Relaxed structures: amorphous Al50Si50 oxynitride with 41% N

A learned potential made each cell by melting and quenching, and DFT then relaxed it at 0 K.

A cell of the glass, with its volume free (Al21N25O36Si21), relaxed in r2SCAN+rVV10:
103
Lattice="10.4988 0 0 0 10.4988 0 0 0 10.4988" pbc="T T T"
N 7.486 1.342 0.08
N 9.11 3.554 0.134
Si 2.553 1.68 0.235
O 4.394 8.392 0.221
N 3.434 4.555 0.26
Al 5.73 1.943 0.382
Al 10.137 9.252 0.387
O 0.152 7.656 0.452
O 1.187 2.409 0.747
N 2.622 0.028 0.751
O 6.634 5.303 0.814
Si 4.207 9.884 0.822
Si 8.121 2.503 1.061
O 3.969 2.256 1.184
Si 10.436 3.336 1.23
Si 7.803 7.988 1.329
O 2.203 6.528 1.417
O 8.618 9.422 1.384
O 0.224 10.471 1.533
Si 3.659 3.824 1.803
Al 0.014 6.538 1.816
N 6.677 2.833 1.999
O 8.723 6.822 1.986
O 9.383 2.091 2.128
Si 6.46 4.595 2.23
N 0.318 4.679 2.183
Si 1.73 10.278 2.232
O 6.628 8.12 2.374
O 4.643 9.87 2.365
Al 9.183 0.229 2.544
O 4.845 4.608 2.624
Al 2.706 7.223 2.973
N 1.712 8.771 2.991
N 2.609 3.455 3.055
O 1.92 0.902 3.326
Al 5.374 8.635 3.405
O 7.582 0.407 3.481
Si 1.442 4.546 3.507
N 7.384 5.104 3.479
O 4.38 7.205 3.601
Al 6.563 1.87 3.675
Al 8.605 6.407 3.849
N 10.419 6.926 3.766
O 9.724 9.733 3.957
Al 2.978 2.01 4.136
Si 0.393 8.548 4.084
N 2.324 5.877 4.227
N 4.842 1.693 4.383
Al 4.167 5.774 4.801
Al 7.886 9.716 4.843
O 0.611 4.226 4.95
O 8.101 7.961 4.936
Al 7.285 4.502 5.165
N 5.743 9.188 5.213
N 7.266 2.617 5.382
Al 0.852 6.371 5.354
O 3.161 9.845 5.383
Al 4.691 0.201 5.487
N 5.444 4.582 5.729
N 0.897 8.321 5.741
O 9.991 2.055 5.758
N 8.639 5.643 5.751
N 2.329 2.26 5.871
Al 5.357 2.699 5.938
Si 0.824 2.959 6.019
O 8.227 0.206 6.235
Si 8.477 1.792 6.251
Si 8.039 7.06 6.338
Si 1.936 9.475 6.311
N 3.912 6.858 6.404
Si 5.124 8.113 6.497
O 6.406 7.01 6.727
N 4.809 1.211 7.103
O 1.354 5.881 7.125
Al 2.892 1.475 7.465
Al 5.522 5.372 7.474
O 0.659 3.464 7.577
Si 2.989 6.078 7.624
O 8.61 7.96 7.574
O 1.887 10.433 7.572
O 8.44 2.213 7.946
N 3.796 4.622 7.962
N 4.695 8.907 7.972
Si 0.491 4.925 8.248
Al 5.372 0.04 8.431
O 9.458 5.214 8.383
O 6.998 4.848 8.5
O 7.115 10.038 8.526
Al 8.456 3.885 8.878
Si 8.125 8.737 8.892
O 5.362 6.57 9.027
Al 8.267 0.806 9.088
N 2.827 6.974 9.11
N 2.893 2.188 9.174
Si 4.309 7.805 9.215
Si 3.886 3.616 9.324
O 9.371 9.831 9.344
O 5.396 3.057 9.582
O 1.148 5.12 9.705
Al 6.821 6.074 9.827
N 7.622 7.722 10.132
O 5.047 0.328 10.231
Si 2.416 5.896 10.426

A cell of the glass, with its volume free (Al21N25O36Si21), relaxed in r2SCAN+rVV10:
103
Lattice="10.5174 0 0 0 10.5174 0 0 0 10.5174" pbc="T T T"
Si 7.143 7.227 0.1
O 7.709 8.734 0.211
O 3.675 5.727 0.392
Si 4.716 6.928 0.383
O 5.277 10.155 0.394
Si 5.677 2.964 0.543
O 9.422 3.627 0.499
O 3.585 8.13 0.452
N 9.746 10.134 0.576
O 2.872 0.95 0.759
N 0.756 7.402 0.767
N 6.738 4.245 0.898
Al 0.802 9.521 0.944
O 0.921 2.307 1.435
N 6.058 6.847 1.524
Si 5.815 0.426 1.706
O 0.783 4.852 1.715
N 5.279 2.01 1.843
Si 10.391 3.501 1.79
O 7.48 0.674 1.941
Al 8.583 9.737 1.927
Si 2.031 1.331 2.156
Si 0.945 6.36 2.232
Si 6.383 5.185 2.35
N 1.465 10.283 2.519
N 4.822 4.615 2.944
Al 6.078 8.184 2.917
N 5.462 9.931 3.037
Al 4.467 2.75 3.245
N 9.488 3.2 3.174
N 2.34 6.615 3.157
N 7.883 8.422 3.184
Al 8.432 1.659 3.287
N 2.764 2.122 3.432
N 7.657 5.381 3.514
O 10.371 6.65 3.459
N 9.368 0.098 3.579
Si 3.802 5.831 3.597
O 4.888 7.153 3.823
Si 0.476 10.259 3.864
Al 8.655 6.909 3.953
Si 8.462 4.021 4.317
N 7.515 2.608 4.632
O 0.519 8.835 4.607
Si 5.534 10.49 4.62
Al 1.423 7.334 4.721
Al 8.491 9.428 4.742
N 5.014 1.62 4.826
O 1.035 0.766 5.142
Al 2.86 1.514 5.147
O 3.433 5.554 5.167
Al 4.43 7.652 5.448
O 4.984 9.292 5.505
O 7.12 10.413 5.492
O 8.757 7.823 5.572
Si 6.182 2.635 5.67
O 2.755 8.035 5.749
O 9.067 4.561 5.765
N 5.614 4.165 6.079
O 9.451 10.115 6.327
O 3.261 0.249 6.402
Al 3.704 4.36 6.408
O 0.599 6.993 6.434
Si 0.335 0.407 6.639
N 3.096 2.674 6.601
Al 9.984 8.382 6.822
N 5.229 7 6.874
O 1.659 4.697 6.989
Al 2.769 9.238 7.024
Si 7.098 0.09 7.21
Si 5.818 5.446 7.183
N 6.192 1.646 7.268
O 1.044 9.582 7.297
Al 4.222 1.408 7.365
O 0.405 1.768 7.465
Al 8.685 4.784 7.476
Al 1.595 3.027 7.581
O 7.3 5.785 7.662
Si 1.062 6.022 7.67
O 6.511 9.23 7.819
O 4.369 4.908 8.066
Si 5.396 8.085 8.126
O 10.109 5.646 8.364
O 3.962 8.944 8.385
N 8.172 0.561 8.458
O 9.559 8.3 8.643
Si 7.371 2.062 8.71
N 8.101 3.582 8.791
N 2.062 6.556 8.927
O 3.657 0.976 8.968
O 2.069 3.435 9.254
Al 3.281 4.835 9.467
N 5.748 7.255 9.59
Al 8.813 9.734 9.62
Al 9.896 6.892 9.768
O 6.425 1.979 10.011
O 1.897 9.33 10.004
Al 3.022 2.19 10.07
Al 3.701 10.016 10.112
Si 2.116 7.661 10.216
O 4.272 3.395 10.31
Si 8.15 4.383 10.378
N 8.394 6.109 10.427

A cell of the glass, with its volume free (Al21N25O36Si21), relaxed in r2SCAN+rVV10:
103
Lattice="10.5516 0 0 0 10.5516 0 0 0 10.5516" pbc="T T T"
Al 10.257 0.515 0.079
N 3.478 0.822 0.149
O 8.374 4.909 0.085
N 6.777 7.664 0.07
N 4.292 8.978 0.083
N 8.641 10.257 0.085
O 1.77 2.599 0.26
N 3.058 5.413 0.276
O 9.605 7.401 0.384
Si 4.898 10.521 0.439
N 5.757 4.84 0.625
N 1.057 9.809 0.585
O 7.364 2.591 0.742
Si 4.18 4.173 0.676
N 0.358 5.135 0.727
Al 7.396 0.768 0.782
O 9.915 2.282 0.871
Si 9.438 5.864 0.91
Al 6.226 6.458 1.287
O 1.6 7.483 1.258
Si 1.803 5.81 1.404
Al 2.741 1.781 1.551
O 5.842 0.177 1.774
N 3.775 3.188 1.992
Al 8.645 2.685 2.172
Al 1.785 9.157 2.203
O 8.909 6.086 2.418
O 8.176 0.994 2.453
O 2.445 0.398 2.663
O 7.618 3.997 3.019
N 1.9 5.31 3.046
N 6.38 6.636 3.061
Si 7.702 5.66 3.426
Al 2.938 3.781 3.498
Al 6.014 0.014 3.568
Al 9.158 0.615 3.882
N 2.283 8.712 3.994
N 1.659 2.442 4.085
N 9.436 2.497 4.121
Si 1.785 0.747 4.184
N 0.238 10.297 4.156
O 0.191 7.215 4.341
N 4.97 9.217 4.253
O 5.79 1.55 4.358
O 7.71 10.129 4.408
Si 1.184 5.865 4.498
Al 5.717 7.559 4.455
Al 8.061 3.581 4.746
O 3.976 4.21 4.815
Si 0.767 8.712 4.774
Si 0.323 2.996 5.003
N 8.054 5.429 5.038
Si 3.492 9.264 5.067
N 2.917 0.346 5.491
N 0.467 4.629 5.512
O 2.439 6.267 5.505
O 4.963 6.515 5.715
Si 6.095 1.734 5.919
Si 3.762 5.355 5.907
O 6.761 8.125 5.87
Si 7.403 9.623 5.955
N 7.206 2.948 6.203
O 0.205 2.094 6.414
N 0.79 8.685 6.517
Si 8.201 5.879 6.636
O 3.414 8.434 6.59
N 6.506 0.279 6.692
O 8.823 9.452 6.684
O 4.742 2.194 6.836
Si 3.381 1.125 6.938
O 9.501 6.838 6.944
Al 5.642 7.265 7.236
Si 9.87 8.407 7.299
O 8.939 4.562 7.407
Al 0.344 5.122 7.371
Si 2.03 7.924 7.431
N 3.855 4.843 7.502
O 6.971 6.203 7.583
Si 7.912 3.246 7.712
O 2.427 2.073 7.823
Si 10.55 2.118 8.014
O 3.976 0.105 8.073
Al 4.992 3.622 8.121
N 1.541 6.393 8.125
O 8.923 2.111 8.252
O 6.007 8.738 8.349
Al 5.72 10.465 8.257
O 0.42 3.648 8.659
N 6.698 3.561 8.817
O 4.555 6.947 8.819
Al 3.128 5.785 8.941
O 9.833 8.516 8.909
O 1.985 8.691 8.937
O 0.471 0.993 9.067
Al 2.847 2.102 9.525
O 4.172 3.27 9.716
Si 5.384 8.03 9.754
O 6.064 0.474 9.915
Al 2.668 9.81 10.084
Al 0.61 8.173 10.244
Al 8.386 8.548 10.26
Si 7.005 3.963 10.446
Al 0.33 3.506 10.534

A cell of the glass, with its volume free (Al21N25O36Si21), relaxed in r2SCAN+rVV10:
103
Lattice="10.4189 0 0 0 10.4189 0 0 0 10.4189" pbc="T T T"
O 10.022 6.332 0.007
N 3.221 9.129 0.046
Al 5.292 1.318 0.091
Al 2.32 2.959 0.059
N 8.849 3.529 0.119
Si 7.378 8.612 0.565
O 9.739 0.441 0.803
O 3.869 2.248 0.823
N 5.731 8.596 0.926
Si 3.538 5.662 1.003
O 2.181 6.425 1.08
Al 0.58 6.988 1.298
O 0.894 2.877 1.365
N 7.022 5.336 1.434
N 0.838 8.784 1.464
Si 8.088 3.965 1.611
Si 2.437 9.267 1.567
N 5.301 0.589 1.992
N 6.685 2.926 2.05
N 8.381 8.745 1.996
Si 9.888 9.606 1.955
Si 3.764 1.427 2.236
N 2.422 0.478 2.288
Si 5.124 9.176 2.372
Al 5.825 4.511 2.532
N 4.071 4.988 2.453
N 3.56 8.569 2.719
Si 6.629 1.476 2.893
Si 0.374 3.328 2.883
N 9.308 4.22 2.855
O 10.39 6.719 2.875
O 8.116 0.971 3.057
O 1.621 4.26 3.372
O 3.784 2.511 3.514
O 10.257 10.102 3.474
Si 3.198 4.157 3.631
Si 7.684 8.355 3.603
Al 1.355 0.546 3.738
Si 9.437 5.783 3.718
N 6.064 8.894 3.697
O 0.386 2.028 3.886
N 7.943 6.664 4.023
O 6.084 4.573 4.254
Al 9.088 0.709 4.538
O 5.941 1.335 4.451
Al 3.291 8.4 4.489
N 8.118 9.437 4.91
Si 6.849 5.802 5.043
O 10.155 5.505 5.134
N 2.159 9.906 5.081
Al 6.325 10.014 5.223
Al 4.872 2.709 5.274
N 3.649 4.209 5.263
O 3.057 6.966 5.499
O 8.559 2.153 5.562
O 5.93 6.861 5.819
O 4.475 9.157 5.829
O 7.709 4.872 6.048
Si 3.181 5.487 6.213
N 10.078 0.154 6.335
Al 9.072 8.991 6.345
Si 3.344 10.337 6.319
O 4.142 1.331 6.352
Si 7.75 3.307 6.434
O 0.306 8.07 6.412
Si 1.05 9.622 6.479
O 6.109 2.843 6.635
Al 0.199 6.207 6.592
O 1.022 2.553 6.862
O 6.477 0.052 7.044
O 1.702 5.198 6.979
Al 4.832 7.546 6.954
Al 9.816 1.86 7.179
O 4.122 5.945 7.507
O 8.167 8.243 7.596
N 2.314 9.905 7.584
Al 5.513 1.439 7.754
N 8.622 3.205 7.834
Si 1.753 3.607 7.811
O 3.387 3.542 8.051
O 9.727 5.976 8.064
Al 6.822 9.168 8.319
N 5.172 8.404 8.487
O 9.725 1.145 8.903
Al 4.386 4.859 8.93
O 4.394 0.756 9.04
Al 9.131 7.358 9.059
Al 7.531 3.344 9.242
O 6.256 4.74 9.242
Al 2.748 0.04 9.277
O 6.312 2.101 9.302
N 0.951 3.69 9.305
O 10.008 8.902 9.308
Al 9.96 4.815 9.502
Si 9.235 10.25 9.719
O 1.749 1.338 9.924
N 7.501 7.248 9.937
N 7.571 9.951 9.867
Si 4.608 8.189 10.071
Al 10.408 2.166 10.284
O 3.349 4.423 10.343
Si 6.479 5.996 10.413
N 4.717 6.418 10.359
